Relaxed structures from a DFT study of an adatom of S on free-standing monolayer TiS3

They can include metastable forms and reference structures, such as a clean host or a free molecule. Learned potentials proposed many of the starting structures, and made any amorphous part.

A slab (S145Ti48, charge +1, net moment 1 μB), relaxed in HSE06:
193
Lattice="20.373 0 0 0 20.0266 0 0 0 22" pbc="T T F"
S 3.405 11.452 6.746
S 6.797 11.471 6.737
S 10.184 11.471 6.737
S 13.576 11.452 6.745
S 0.006 13.505 6.742
S 3.409 13.475 6.717
S 6.797 13.495 6.737
S 10.185 13.496 6.736
S 13.573 13.475 6.716
S 16.977 13.506 6.743
S 0.007 16.5 6.744
S 3.408 16.528 6.718
S 6.797 16.507 6.736
S 10.184 16.507 6.736
S 13.573 16.528 6.717
S 16.974 16.5 6.742
S 6.798 18.532 6.738
S 10.183 18.532 6.738
S 3.406 18.551 6.745
S 13.575 18.551 6.744
S 3.388 1.484 6.774
S 6.789 1.482 6.767
S 10.192 1.482 6.767
S 13.593 1.484 6.773
S 16.984 1.476 6.786
S 20.37 1.476 6.786
S 3.387 3.507 6.783
S 6.789 3.505 6.769
S 10.192 3.505 6.768
S 13.594 3.507 6.782
S 16.984 3.499 6.79
S 20.37 3.499 6.79
S 3.387 6.469 6.783
S 6.789 6.471 6.768
S 10.192 6.47 6.768
S 13.595 6.469 6.782
S 16.985 6.478 6.79
S 20.37 6.478 6.791
S -0.002 8.501 6.786
S 3.389 8.492 6.773
S 6.789 8.494 6.767
S 10.192 8.494 6.766
S 13.593 8.492 6.773
S 16.984 8.502 6.786
S 16.985 11.482 6.756
S 20.369 11.482 6.757
S -0.001 18.524 6.753
S 16.983 18.524 6.752
Ti 8.491 2.492 8.25
Ti 8.491 7.483 8.249
Ti 1.718 12.48 8.216
Ti 5.108 12.479 8.222
Ti 8.491 12.485 8.225
Ti 11.873 12.48 8.222
Ti 15.263 12.48 8.215
Ti 18.678 12.513 8.235
Ti 1.719 17.526 8.216
Ti 5.109 17.523 8.222
Ti 8.491 17.517 8.225
Ti 11.873 17.524 8.222
Ti 15.263 17.526 8.215
Ti 18.677 17.497 8.232
Ti 1.695 2.487 8.271
Ti 5.093 2.491 8.255
Ti 11.888 2.491 8.255
Ti 15.286 2.487 8.27
Ti 18.677 2.483 8.276
Ti 1.695 7.49 8.271
Ti 5.093 7.484 8.255
Ti 11.888 7.484 8.254
Ti 15.287 7.49 8.27
Ti 18.677 7.494 8.276
S 1.816 14.997 9.018
S 15.164 15 9.018
S 5.097 9.992 9.139
S 8.491 9.991 9.135
S 11.884 9.992 9.138
S 15.285 10.006 9.149
S 5.112 15.001 9.101
S 8.491 15 9.107
S 11.869 15.001 9.101
S 18.679 15.011 9.145
S 5.097 20.01 9.14
S 8.49 20.01 9.136
S 11.884 20.01 9.139
S 15.285 19.997 9.15
S 1.693 4.988 9.17
S 5.092 4.988 9.158
S 8.491 4.988 9.152
S 11.89 4.988 9.158
S 15.288 4.989 9.17
S 18.677 4.989 9.174
S 1.696 10.006 9.15
S 18.678 10.025 9.16
S 1.696 19.997 9.15
S 18.677 19.98 9.16
S 3.398 2.48 10.019
S 6.793 2.484 10.01
S 10.188 2.485 10.01
S 13.583 2.48 10.019
S 16.984 2.469 10.036
S 20.37 2.469 10.036
S 3.398 7.496 10.019
S 6.794 7.491 10.01
S 10.188 7.491 10.01
S 13.583 7.496 10.018
S 16.984 7.508 10.036
S 20.37 7.509 10.036
S 0.01 12.536 9.997
S 3.41 12.5 9.982
S 6.797 12.497 9.985
S 10.185 12.498 9.985
S 13.572 12.5 9.982
S 16.972 12.533 9.995
S 0.011 17.473 9.994
S 3.411 17.501 9.981
S 6.796 17.503 9.986
S 10.185 17.503 9.986
S 13.571 17.501 9.981
S 16.97 17.471 9.993
Ti 0.225 15.003 10.697
Ti 16.761 14.993 10.694
Ti 0.001 4.988 10.931
Ti 3.397 4.988 10.92
Ti 6.794 4.988 10.912
Ti 10.188 4.988 10.911
Ti 13.584 4.988 10.92
Ti 16.981 4.988 10.931
Ti 0.004 10.023 10.918
Ti 3.403 9.997 10.901
Ti 6.796 9.99 10.895
Ti 10.185 9.99 10.895
Ti 13.578 9.997 10.9
Ti 16.978 10.022 10.918
Ti 3.466 14.995 10.867
Ti 6.81 14.998 10.871
Ti 10.172 14.999 10.871
Ti 13.516 14.997 10.866
Ti 0.003 19.98 10.92
Ti 3.402 20.005 10.902
Ti 6.796 20.011 10.896
Ti 10.185 20.011 10.896
Ti 13.579 20.005 10.901
Ti 16.978 19.979 10.919
S 18.673 15.086 12.23
S 18.677 11.115 12.344
S 1.681 13.993 12.325
S 15.297 13.988 12.321
S 1.712 16.017 12.302
S 15.278 16.012 12.305
S 18.676 18.891 12.349
S 18.677 0.893 12.446
S 1.702 0.982 12.384
S 5.097 0.988 12.387
S 8.491 0.991 12.384
S 11.885 0.988 12.386
S 15.279 0.98 12.385
S 1.703 3.977 12.411
S 5.098 3.976 12.4
S 8.491 3.976 12.396
S 11.883 3.976 12.4
S 15.278 3.976 12.41
S 18.677 3.976 12.415
S 1.703 6.001 12.409
S 5.098 6 12.4
S 8.491 6 12.396
S 11.883 6 12.4
S 15.278 6 12.41
S 18.677 6.003 12.413
S 1.702 8.997 12.387
S 5.097 8.986 12.386
S 8.491 8.983 12.384
S 11.885 8.987 12.386
S 15.279 8.995 12.385
S 1.712 11.021 12.399
S 5.102 11.01 12.38
S 8.491 11.007 12.378
S 11.879 11.01 12.379
S 15.27 11.019 12.4
S 5.107 13.985 12.364
S 8.491 13.987 12.361
S 11.876 13.986 12.364
S 5.112 16.012 12.359
S 8.491 16.013 12.359
S 11.87 16.013 12.359
S 1.709 18.985 12.405
S 5.101 18.991 12.381
S 8.49 18.994 12.379
S 11.88 18.991 12.38
S 15.271 18.983 12.402
S 18.677 9.088 12.451
S 18.601 14.669 14.3
S 19.612 15.963 15.284

A slab (S145Ti48, net moment 2 μB), relaxed in HSE06:
193
Lattice="20.373 0 0 0 20.0266 0 0 0 22" pbc="T T F"
S 3.411 11.464 6.74
S 6.8 11.485 6.738
S 10.186 11.483 6.739
S 13.579 11.465 6.746
S 3.406 13.489 6.723
S 6.79 13.511 6.742
S 10.181 13.509 6.737
S 13.574 13.489 6.716
S 3.406 16.532 6.723
S 6.79 16.512 6.742
S 10.181 16.514 6.737
S 13.573 16.534 6.714
S 6.8 18.537 6.737
S 10.186 18.539 6.737
S 3.411 18.557 6.74
S 13.579 18.558 6.744
S 3.386 1.492 6.766
S 6.787 1.489 6.761
S 10.189 1.49 6.762
S 13.589 1.492 6.768
S 16.98 1.481 6.78
S 20.367 1.482 6.779
S 3.386 3.516 6.774
S 6.789 3.514 6.761
S 10.192 3.514 6.763
S 13.593 3.516 6.779
S 16.982 3.506 6.785
S 20.367 3.507 6.782
S 3.387 6.48 6.775
S 6.789 6.483 6.762
S 10.191 6.483 6.764
S 13.593 6.481 6.779
S 16.982 6.489 6.785
S 20.367 6.489 6.782
S 3.386 8.504 6.767
S 6.787 8.507 6.762
S 10.189 8.507 6.762
S 13.59 8.505 6.769
S 16.98 8.514 6.781
S 20.367 8.514 6.78
S 0 11.496 6.753
S 16.992 11.496 6.758
S 0.006 13.522 6.758
S 16.982 13.52 6.753
S 0.005 16.498 6.756
S 16.982 16.501 6.752
S 0 18.524 6.753
S 16.994 18.525 6.757
Ti 5.09 2.5 8.25
Ti 8.487 2.5 8.246
Ti 8.487 7.497 8.247
Ti 1.721 12.494 8.221
Ti 5.1 12.496 8.229
Ti 8.485 12.501 8.229
Ti 11.873 12.494 8.224
Ti 15.27 12.493 8.216
Ti 18.691 12.527 8.248
Ti 1.721 17.526 8.22
Ti 5.1 17.526 8.228
Ti 8.485 17.522 8.228
Ti 11.873 17.529 8.223
Ti 15.269 17.529 8.214
Ti 18.692 17.492 8.248
Ti 1.693 2.494 8.264
Ti 11.886 2.5 8.251
Ti 15.286 2.493 8.267
Ti 18.677 2.489 8.272
Ti 1.693 7.501 8.265
Ti 5.09 7.496 8.25
Ti 11.886 7.497 8.252
Ti 15.286 7.502 8.268
Ti 18.676 7.505 8.272
S 1.841 15.011 9.022
S 15.167 15.013 9.022
S 5.095 0 9.132
S 5.09 4.998 9.149
S 8.489 4.998 9.146
S 1.695 10.002 9.141
S 5.095 9.997 9.134
S 8.489 9.999 9.133
S 11.883 10 9.136
S 15.284 10.014 9.147
S 5.133 15.012 9.112
S 8.506 15.012 9.114
S 11.877 15.012 9.105
S 1.695 20.019 9.14
S 8.489 20.024 9.131
S 11.883 20.023 9.135
S 15.284 20.009 9.146
S 1.691 4.997 9.16
S 11.888 4.998 9.152
S 15.286 4.997 9.163
S 18.674 4.997 9.165
S 18.675 10.027 9.156
S 18.694 15.006 9.169
S 18.675 19.994 9.155
S 3.396 2.495 10.011
S 6.791 2.497 10.003
S 10.186 2.496 10.004
S 13.582 2.491 10.013
S 16.983 2.48 10.03
S 20.368 2.483 10.028
S 3.396 7.501 10.012
S 6.791 7.499 10.004
S 10.186 7.5 10.005
S 13.582 7.505 10.014
S 16.983 7.514 10.03
S 20.368 7.511 10.028
S 0.024 12.523 10.009
S 3.401 12.497 9.985
S 6.791 12.501 9.985
S 10.184 12.504 9.984
S 13.573 12.508 9.979
S 16.972 12.539 9.993
S 0.024 17.497 10.007
S 3.4 17.527 9.984
S 6.791 17.523 9.984
S 10.184 17.52 9.983
S 13.573 17.516 9.978
S 16.971 17.485 9.991
Ti 16.784 15.018 10.69
Ti 0.288 15.012 10.788
Ti 0 4.997 10.919
Ti 3.395 4.998 10.909
Ti 6.79 4.998 10.902
Ti 10.185 4.998 10.903
Ti 13.583 4.998 10.912
Ti 16.98 4.998 10.922
Ti 0.005 10.039 10.911
Ti 3.397 10.011 10.893
Ti 6.789 10.006 10.89
Ti 10.182 10.005 10.89
Ti 13.579 10.011 10.896
Ti 16.982 10.035 10.914
Ti 3.39 15.017 10.887
Ti 6.771 15.013 10.873
Ti 10.161 15.012 10.871
Ti 13.522 15.013 10.866
Ti 0.007 19.983 10.908
Ti 3.399 20.012 10.891
Ti 6.79 20.018 10.889
Ti 10.181 20.019 10.889
Ti 13.578 20.012 10.894
Ti 16.981 19.986 10.912
S 18.674 14.985 12.236
S 18.676 11.123 12.343
S 15.293 14.002 12.307
S 15.297 16.025 12.315
S 18.678 18.894 12.337
S 18.676 0.896 12.446
S 1.701 0.987 12.383
S 5.095 0.997 12.379
S 8.489 1 12.378
S 11.884 0.998 12.38
S 15.279 0.99 12.378
S 1.701 3.984 12.4
S 5.096 3.986 12.392
S 8.488 3.986 12.389
S 11.881 3.986 12.393
S 15.277 3.985 12.403
S 18.676 3.982 12.404
S 1.701 6.01 12.401
S 5.096 6.011 12.391
S 8.488 6.011 12.389
S 11.881 6.011 12.393
S 15.277 6.01 12.403
S 18.676 6.01 12.406
S 1.701 9.006 12.383
S 5.095 9 12.381
S 8.489 8.996 12.379
S 11.883 8.999 12.381
S 15.278 9.006 12.38
S 18.676 9.094 12.442
S 1.707 11.031 12.39
S 5.096 11.025 12.374
S 8.487 11.022 12.375
S 11.878 11.023 12.376
S 15.269 11.03 12.399
S 1.759 14 12.431
S 5.123 14.003 12.373
S 8.496 14 12.361
S 11.878 13.999 12.362
S 1.745 16.021 12.445
S 5.124 16.024 12.376
S 8.498 16.024 12.362
S 11.881 16.025 12.364
S 1.708 18.989 12.385
S 5.096 18.999 12.373
S 8.486 19.002 12.374
S 11.877 19 12.374
S 15.269 18.992 12.398
S 18.509 15.308 14.305
S 19.28 13.847 15.286

A slab (S145Ti48), relaxed in HSE06:
193
Lattice="20.373 0 0 0 20.0266 0 0 0 22" pbc="T T F"
S 0 6.491 7.147
S 16.977 6.491 7.147
S 3.398 8.512 7.149
S 13.579 8.512 7.149
S 3.402 13.517 7.149
S 13.576 13.517 7.149
S 0.001 1.481 7.153
S 3.397 1.479 7.156
S 6.791 1.48 7.158
S 10.185 1.48 7.158
S 13.579 1.48 7.156
S 16.976 1.481 7.153
S 0.001 3.506 7.151
S 3.398 3.504 7.153
S 6.792 3.505 7.157
S 10.186 3.505 7.157
S 13.58 3.504 7.153
S 16.976 3.506 7.15
S 3.397 6.487 7.151
S 6.792 6.488 7.152
S 10.186 6.488 7.152
S 13.58 6.487 7.151
S 0.001 8.516 7.15
S 6.792 8.513 7.153
S 10.185 8.513 7.153
S 16.977 8.516 7.15
S 3.399 11.491 7.154
S 6.792 11.496 7.154
S 10.186 11.496 7.155
S 13.578 11.492 7.155
S 16.982 11.501 7.158
S 20.368 11.501 7.158
S -0.002 13.526 7.164
S 6.793 13.521 7.158
S 10.185 13.521 7.158
S 16.98 13.526 7.164
S -0.001 16.499 7.182
S 3.388 16.501 7.174
S 6.788 16.503 7.162
S 10.188 16.504 7.162
S 13.588 16.501 7.175
S 16.977 16.5 7.182
S -0.001 18.524 7.182
S 3.39 18.526 7.17
S 6.79 18.528 7.163
S 10.189 18.528 7.163
S 13.589 18.526 7.17
S 16.98 18.524 7.182
Ti 1.699 2.495 8.639
Ti 5.093 2.494 8.643
Ti 8.489 2.494 8.644
Ti 11.884 2.494 8.643
Ti 15.278 2.495 8.639
Ti 18.675 2.496 8.637
Ti 1.699 7.501 8.635
Ti 5.094 7.5 8.638
Ti 8.489 7.5 8.639
Ti 11.883 7.5 8.638
Ti 15.278 7.501 8.635
Ti 18.675 7.502 8.635
Ti 1.704 12.501 8.636
Ti 5.096 12.506 8.643
Ti 8.489 12.506 8.643
Ti 11.882 12.506 8.643
Ti 15.273 12.502 8.636
Ti 8.489 17.516 8.647
Ti 18.675 12.515 8.654
Ti 1.696 17.516 8.666
Ti 5.093 17.516 8.652
Ti 11.884 17.517 8.652
Ti 15.281 17.516 8.666
Ti 18.675 17.511 8.667
S 1.699 4.999 9.53
S 5.094 4.998 9.534
S 8.489 4.997 9.535
S 11.883 4.998 9.534
S 15.278 4.999 9.53
S 18.675 5.002 9.529
S 1.699 10.001 9.533
S 5.095 10.003 9.534
S 8.489 10.003 9.535
S 11.883 10.003 9.534
S 15.278 10.001 9.533
S 18.675 10.013 9.537
S 1.715 14.998 9.542
S 5.095 15.011 9.541
S 8.489 15.011 9.538
S 11.883 15.011 9.541
S 15.263 14.999 9.542
S 1.698 20.017 9.544
S 5.093 20.018 9.544
S 8.488 20.018 9.542
S 11.884 20.018 9.544
S 15.278 20.017 9.544
S 18.675 20.023 9.542
S 18.675 15.041 9.57
S 0.001 2.502 10.392
S 3.395 2.497 10.398
S 6.791 2.495 10.4
S 10.186 2.495 10.4
S 13.582 2.497 10.397
S 16.976 2.502 10.392
S 0.001 7.502 10.389
S 3.396 7.501 10.393
S 6.791 7.5 10.395
S 10.186 7.5 10.395
S 13.582 7.501 10.393
S 16.976 7.502 10.389
S 0.016 12.502 10.394
S 3.399 12.504 10.399
S 6.792 12.506 10.399
S 10.186 12.507 10.399
S 13.579 12.505 10.399
S 16.962 12.502 10.395
S -0.001 17.51 10.432
S 3.399 17.514 10.413
S 6.792 17.514 10.405
S 10.185 17.514 10.405
S 13.578 17.514 10.413
S 16.978 17.51 10.432
Ti 16.98 0.012 11.301
Ti 20.37 0.011 11.301
Ti 0 5.001 11.286
Ti 3.395 4.999 11.289
Ti 6.791 4.998 11.292
Ti 10.187 4.998 11.291
Ti 13.582 4.999 11.289
Ti 16.978 5.001 11.286
Ti 0 10 11.293
Ti 3.397 10 11.29
Ti 6.791 10.002 11.291
Ti 10.186 10.002 11.291
Ti 13.581 10 11.29
Ti 16.978 10 11.293
Ti 0.056 15 11.296
Ti 3.41 15.008 11.305
Ti 6.795 15.011 11.296
Ti 10.183 15.011 11.296
Ti 13.567 15.009 11.305
Ti 16.921 15.003 11.296
Ti 3.393 20.023 11.302
Ti 6.79 20.019 11.298
Ti 10.187 20.02 11.298
Ti 13.584 20.024 11.302
S 18.673 13.896 12.624
S 18.675 8.96 12.746
S 1.703 1.018 12.786
S 5.096 1.007 12.786
S 8.489 1.006 12.784
S 11.881 1.007 12.786
S 15.274 1.018 12.787
S 18.675 1.031 12.783
S 1.695 3.991 12.776
S 5.091 3.986 12.776
S 8.489 3.986 12.778
S 11.886 3.986 12.776
S 15.282 3.991 12.776
S 18.675 3.982 12.764
S 1.698 6.015 12.77
S 5.092 6.011 12.776
S 8.489 6.011 12.777
S 11.885 6.011 12.776
S 15.28 6.015 12.77
S 18.675 6.007 12.782
S 1.697 8.991 12.782
S 5.094 8.988 12.776
S 8.489 8.989 12.778
S 11.884 8.988 12.777
S 15.28 8.99 12.782
S 1.7 11.015 12.771
S 5.093 11.013 12.777
S 8.489 11.014 12.778
S 11.885 11.013 12.777
S 15.278 11.015 12.772
S 18.676 10.986 12.813
S 1.715 13.996 12.805
S 5.104 13.994 12.785
S 8.488 13.997 12.782
S 11.873 13.995 12.785
S 15.261 13.996 12.803
S 1.709 16.021 12.783
S 5.101 16.02 12.79
S 8.489 16.022 12.784
S 11.878 16.021 12.79
S 15.272 16.021 12.785
S 1.692 19.02 12.79
S 5.092 19.009 12.786
S 8.488 19.008 12.785
S 11.884 19.009 12.786
S 15.284 19.02 12.79
S 18.674 19.036 12.763
S 18.683 15.918 12.981
S 18.699 16.431 14.853

A slab (S145Ti48, charge +1, net moment 1 μB), relaxed in HSE06:
193
Lattice="20.373 0 0 0 20.0266 0 0 0 22" pbc="T T F"
S 0.004 11.484 7.048
S 3.393 11.478 7.048
S 6.799 11.455 7.046
S 10.189 11.47 7.039
S 13.577 11.453 7.047
S 16.979 11.467 7.049
S 0.001 13.51 7.034
S 3.405 13.502 7.035
S 6.803 13.479 7.019
S 10.189 13.495 7.038
S 13.572 13.476 7.021
S 16.964 13.49 7.026
S 6.793 16.533 7.042
S 13.591 16.532 7.049
S 0.003 1.483 7.1
S 3.393 1.487 7.092
S 6.787 1.49 7.085
S 10.187 1.489 7.081
S 13.589 1.49 7.083
S 16.986 1.489 7.09
S 0.003 3.506 7.101
S 3.392 3.511 7.101
S 6.785 3.513 7.09
S 10.188 3.512 7.081
S 13.591 3.513 7.087
S 16.988 3.512 7.099
S 0.004 6.484 7.094
S 3.393 6.481 7.091
S 6.786 6.474 7.086
S 10.188 6.476 7.077
S 13.59 6.473 7.084
S 16.987 6.478 7.091
S 0.003 8.508 7.089
S 3.394 8.505 7.086
S 6.788 8.497 7.077
S 10.188 8.499 7.075
S 13.588 8.496 7.074
S 16.985 8.501 7.082
S 0.002 16.509 7.067
S 3.399 16.518 7.055
S 10.192 16.519 7.05
S 16.979 16.525 7.058
S 0.001 18.535 7.081
S 3.392 18.542 7.08
S 10.191 18.544 7.051
S 16.986 18.548 7.088
S 6.792 18.556 7.064
S 13.591 18.555 7.068
Ti 1.695 12.51 8.526
Ti 5.106 12.478 8.515
Ti 8.497 12.48 8.525
Ti 11.877 12.479 8.527
Ti 15.267 12.472 8.516
Ti 18.679 12.506 8.518
Ti 1.695 17.506 8.549
Ti 5.1 17.528 8.538
Ti 8.496 17.531 8.536
Ti 11.882 17.532 8.539
Ti 15.279 17.53 8.547
Ti 1.699 2.494 8.586
Ti 5.09 2.497 8.578
Ti 8.488 2.5 8.566
Ti 11.887 2.5 8.565
Ti 15.286 2.499 8.573
Ti 18.681 2.494 8.586
Ti 1.699 7.5 8.578
Ti 5.09 7.495 8.571
Ti 8.489 7.49 8.561
Ti 11.887 7.489 8.56
Ti 15.286 7.493 8.567
Ti 18.681 7.5 8.577
Ti 18.683 17.51 8.552
S 5.204 15.003 9.329
S 15.16 14.997 9.333
S 8.492 9.999 9.445
S 11.885 9.998 9.445
S 1.719 15.018 9.4
S 8.506 15.01 9.405
S 11.867 15.01 9.408
S 18.601 15.011 9.366
S 1.699 4.998 9.48
S 5.091 4.996 9.475
S 8.489 4.995 9.467
S 11.887 4.996 9.466
S 15.286 4.997 9.473
S 18.68 4.997 9.48
S 1.703 10.021 9.455
S 5.092 10.01 9.452
S 15.285 10.006 9.451
S 18.677 10.015 9.455
S 1.703 20.005 9.476
S 5.088 20.007 9.466
S 8.49 20.019 9.453
S 11.887 20.02 9.453
S 15.288 20.009 9.467
S 18.676 20.004 9.477
S 0.005 2.487 10.345
S 3.397 2.485 10.344
S 6.793 2.49 10.329
S 10.189 2.493 10.323
S 13.584 2.491 10.327
S 16.978 2.489 10.339
S 0.004 7.515 10.337
S 3.396 7.511 10.335
S 6.793 7.503 10.323
S 10.188 7.499 10.319
S 13.584 7.502 10.32
S 16.981 7.509 10.331
S 0.002 12.523 10.3
S 3.395 12.53 10.288
S 6.801 12.507 10.281
S 10.188 12.506 10.289
S 13.576 12.504 10.283
S 16.987 12.521 10.289
S 0.014 17.5 10.347
S 3.385 17.476 10.328
S 6.798 17.511 10.298
S 10.189 17.516 10.299
S 13.582 17.512 10.303
S 17.006 17.477 10.337
Ti 3.574 15.007 10.982
Ti 16.797 15 10.968
Ti 20.312 15.026 11.125
Ti 10.188 -0.002 11.21
Ti 16.977 -0.001 11.234
Ti 0.003 5.005 11.238
Ti 3.396 5.001 11.237
Ti 6.792 4.999 11.228
Ti 10.188 4.998 11.223
Ti 13.585 5 11.226
Ti 16.981 5.003 11.235
Ti 0.006 10.043 11.218
Ti 3.393 10.022 11.221
Ti 6.793 10.005 11.205
Ti 10.188 10.001 11.204
Ti 13.584 10.003 11.205
Ti 16.985 10.011 11.217
Ti 6.847 15.031 11.164
Ti 10.188 15.028 11.176
Ti 13.529 15.031 11.169
Ti 0.004 20.004 11.235
Ti 3.397 20.009 11.235
Ti 6.795 20.019 11.215
Ti 13.58 20.023 11.216
S 5.155 13.991 12.579
S 8.509 14.002 12.646
S 11.856 14.002 12.648
S 15.207 13.992 12.586
S 4.99 16.005 12.641
S 15.405 16.003 12.637
S 1.699 0.953 12.741
S 5.097 0.992 12.71
S 8.49 1.001 12.701
S 11.884 1.003 12.702
S 15.278 0.999 12.714
S 18.681 1.006 12.707
S 1.701 3.99 12.721
S 5.098 3.987 12.715
S 8.492 3.987 12.71
S 11.886 3.988 12.709
S 15.28 3.988 12.712
S 18.676 4.002 12.731
S 1.701 6.016 12.723
S 5.099 6.011 12.719
S 8.493 6.011 12.709
S 11.885 6.012 12.708
S 15.279 6.012 12.717
S 18.676 6.027 12.711
S 5.097 9 12.688
S 8.49 8.997 12.691
S 11.885 8.996 12.691
S 15.278 8.996 12.687
S 18.679 9.04 12.713
S 1.697 9.054 12.716
S 5.099 11.024 12.706
S 8.492 11.02 12.688
S 11.888 11.019 12.687
S 15.285 11.02 12.703
S 1.706 11.084 12.686
S 18.68 11.067 12.687
S 18.552 14.22 12.665
S 1.801 14.394 12.67
S 8.475 16.028 12.683
S 11.902 16.027 12.688
S 1.704 18.952 12.692
S 5.112 18.995 12.708
S 8.497 19.004 12.692
S 11.88 19.005 12.693
S 15.264 19.002 12.705
S 18.662 19.008 12.724
S 19.211 16.048 13.351
S 1.906 15.783 14.21
S 0.051 15.581 14.981

A slab (S145Ti48, charge +2), relaxed in rev-vdW-DF2:
193
Lattice="20.3789 0 0 0 19.9702 0 0 0 22" pbc="T T F"
S 3.4 11.426 7.048
S -0.001 13.476 7.027
S 3.413 13.481 7.042
S 6.815 13.457 7.026
S 13.571 13.455 7.033
S 16.97 13.467 7.041
S 0.001 1.461 7.136
S 3.389 1.463 7.127
S 6.785 1.465 7.115
S 10.188 1.464 7.11
S 13.591 1.468 7.111
S 16.99 1.466 7.123
S 0.002 3.515 7.136
S 3.389 3.516 7.133
S 6.784 3.518 7.119
S 10.189 3.518 7.108
S 13.594 3.521 7.116
S 16.993 3.519 7.131
S 0.003 6.443 7.127
S 3.391 6.445 7.116
S 6.789 6.434 7.11
S 10.192 6.439 7.1
S 13.596 6.435 7.11
S 16.994 6.442 7.12
S 0.003 8.496 7.111
S 3.393 8.498 7.114
S 6.789 8.487 7.098
S 10.191 8.492 7.099
S 13.592 8.488 7.098
S 16.991 8.495 7.11
S 0.004 11.421 7.067
S 6.811 11.402 7.062
S 10.196 11.423 7.058
S 13.581 11.401 7.068
S 16.987 11.414 7.065
S 10.194 13.48 7.057
S -0.001 16.45 7.098
S 3.393 16.453 7.085
S 6.789 16.465 7.069
S 10.19 16.451 7.077
S 13.592 16.469 7.073
S 16.987 16.461 7.09
S 0.001 18.508 7.123
S 3.396 18.51 7.113
S 6.793 18.52 7.096
S 10.194 18.508 7.078
S 13.596 18.524 7.1
S 16.993 18.516 7.126
Ti 5.118 12.438 8.535
Ti 15.266 12.436 8.544
Ti 1.702 12.467 8.539
Ti 18.687 12.456 8.545
Ti 1.698 2.49 8.635
Ti 5.092 2.489 8.622
Ti 8.489 2.492 8.607
Ti 11.888 2.493 8.606
Ti 15.287 2.493 8.616
Ti 18.684 2.49 8.633
Ti 1.699 7.479 8.618
Ti 5.093 7.472 8.607
Ti 8.492 7.467 8.597
Ti 11.89 7.468 8.597
Ti 15.29 7.472 8.606
Ti 18.687 7.479 8.618
Ti 8.504 12.448 8.556
Ti 11.879 12.447 8.56
Ti 1.708 17.459 8.582
Ti 5.108 17.476 8.584
Ti 8.499 17.479 8.576
Ti 11.879 17.481 8.578
Ti 15.272 17.482 8.592
Ti 18.679 17.461 8.591
S 15.164 14.95 9.351
S 1.703 14.97 9.418
S 5.211 14.951 9.352
S 8.509 14.965 9.443
S 11.882 14.966 9.445
S 18.636 14.963 9.382
S 1.698 4.986 9.526
S 5.09 4.982 9.517
S 8.49 4.98 9.507
S 11.89 4.981 9.506
S 15.291 4.984 9.515
S 18.686 4.986 9.526
S 1.699 10.001 9.491
S 5.096 9.979 9.482
S 8.497 9.971 9.48
S 11.889 9.971 9.482
S 15.289 9.979 9.488
S 18.688 9.996 9.496
S 1.696 19.942 9.533
S 5.087 19.949 9.514
S 18.684 19.945 9.534
S 8.49 19.959 9.496
S 11.888 19.961 9.496
S 15.29 19.953 9.513
S 0.014 12.525 10.344
S 3.403 12.485 10.325
S 6.803 12.471 10.335
S 10.193 12.474 10.349
S 13.582 12.471 10.341
S 16.991 12.483 10.342
S 0.002 2.484 10.419
S 3.397 2.477 10.412
S 6.794 2.481 10.395
S 10.19 2.485 10.388
S 13.585 2.484 10.392
S 16.981 2.483 10.407
S 0.004 7.503 10.402
S 3.397 7.494 10.395
S 6.796 7.481 10.382
S 10.191 7.477 10.379
S 13.587 7.481 10.382
S 16.986 7.493 10.394
S 3.375 17.43 10.401
S 17.012 17.432 10.41
S 0.018 17.46 10.444
S 6.796 17.458 10.366
S 10.191 17.463 10.366
S 13.584 17.462 10.37
Ti 3.598 14.964 11.018
Ti 16.752 14.956 11.01
Ti 20.298 15.122 11.074
Ti 6.852 14.98 11.229
Ti 10.186 14.98 11.249
Ti 13.517 14.981 11.239
Ti 0.002 0.007 11.325
Ti 16.971 0.001 11.304
Ti 0.003 4.999 11.31
Ti 3.399 4.992 11.304
Ti 6.795 4.985 11.291
Ti 10.19 4.984 11.287
Ti 13.586 4.987 11.29
Ti 16.984 4.994 11.302
Ti 0.009 10.021 11.284
Ti 3.399 10 11.275
Ti 6.798 9.975 11.261
Ti 10.191 9.97 11.264
Ti 13.585 9.973 11.265
Ti 16.988 9.99 11.279
Ti 3.405 19.952 11.31
Ti 6.8 19.961 11.284
Ti 10.189 19.967 11.277
Ti 13.576 19.967 11.284
S 5.137 13.925 12.648
S 18.636 14.191 12.608
S 1.751 14.268 12.61
S 8.51 13.935 12.725
S 11.868 13.936 12.731
S 15.245 13.926 12.658
S 4.974 15.973 12.714
S 15.404 15.974 12.711
S 1.707 0.991 12.821
S 5.102 1.006 12.795
S 8.492 1.014 12.782
S 11.884 1.017 12.783
S 15.275 1.015 12.796
S 18.675 1.038 12.798
S 1.701 3.973 12.807
S 5.099 3.959 12.792
S 8.494 3.958 12.787
S 11.888 3.959 12.786
S 15.282 3.96 12.788
S 18.68 3.987 12.819
S 1.703 6.028 12.802
S 5.103 6.013 12.798
S 8.495 6.012 12.786
S 11.886 6.013 12.785
S 15.28 6.014 12.798
S 18.679 6.041 12.788
S 1.702 9.017 12.786
S 5.098 8.957 12.753
S 8.492 8.952 12.762
S 11.889 8.951 12.764
S 15.284 8.952 12.758
S 18.687 9.013 12.794
S 5.105 11.011 12.776
S 8.495 11.006 12.759
S 11.89 11.006 12.76
S 15.285 11.005 12.78
S 1.711 11.08 12.764
S 18.684 11.07 12.76
S 8.469 15.996 12.761
S 11.901 15.997 12.766
S 1.702 18.901 12.805
S 5.117 18.921 12.794
S 8.5 18.929 12.773
S 11.88 18.932 12.773
S 15.263 18.931 12.789
S 18.664 18.955 12.82
S 19.152 16.057 13.38
S 1.909 15.808 14.035
S 0.099 15.638 14.974
